Relaxed structures from a DFT study of gaseous AsEt3; name: triethylarsine

They can include metastable forms and fragments. An ion may have rearranged or come apart. Learned potentials proposed many of the starting structures.

The neutral form of AsEt3 (1 As, 6 C and 15 H atoms, singlet), relaxed in ωB97X-D3(BJ):
22
pbc="F F F"
As 0.22 0.726 0.078
C 1.945 -0.117 -2.112
C 1.432 -0.579 -0.749
H 1.12 0.018 -2.829
H 2.645 -0.846 -2.55
H 2.472 0.848 -2.031
H 0.908 -1.547 -0.827
H 2.274 -0.724 -0.053
C 0.859 -0.307 2.725
C -0.243 -0.331 1.667
H 1.796 -0.741 2.342
H 0.573 -0.883 3.621
H 1.081 0.723 3.045
H -1.174 0.093 2.076
H -0.47 -1.363 1.35
C -2.601 1.092 -0.542
C -1.375 0.296 -0.984
H -2.871 0.871 0.504
H -3.481 0.861 -1.164
H -2.418 2.177 -0.61
H -1.559 -0.789 -0.92
H -1.133 0.521 -2.035

The cation of AsEt3 (1 As, 6 C and 15 H atoms, charge +1, doublet), relaxed in ωB97X-D3(BJ):
22
pbc="F F F"
As 0.461 0.43 -0.54
C -0.826 -0.2 1.92
C 0.064 0.878 1.289
H -1.79 -0.296 1.398
H -0.335 -1.185 1.932
H -1.04 0.077 2.963
H 1.026 0.983 1.811
H -0.42 1.866 1.28
C -2.042 1.576 -1.423
C -1.142 0.355 -1.605
H -2.933 1.473 -2.059
H -2.387 1.679 -0.384
H -1.53 2.505 -1.715
H -0.82 0.223 -2.649
H -1.64 -0.582 -1.299
C 2.636 -1.281 0.292
C 1.442 -1.223 -0.657
H 3.153 -2.245 0.174
H 2.327 -1.2 1.345
H 3.364 -0.484 0.08
H 0.696 -2.009 -0.441
H 1.737 -1.339 -1.711
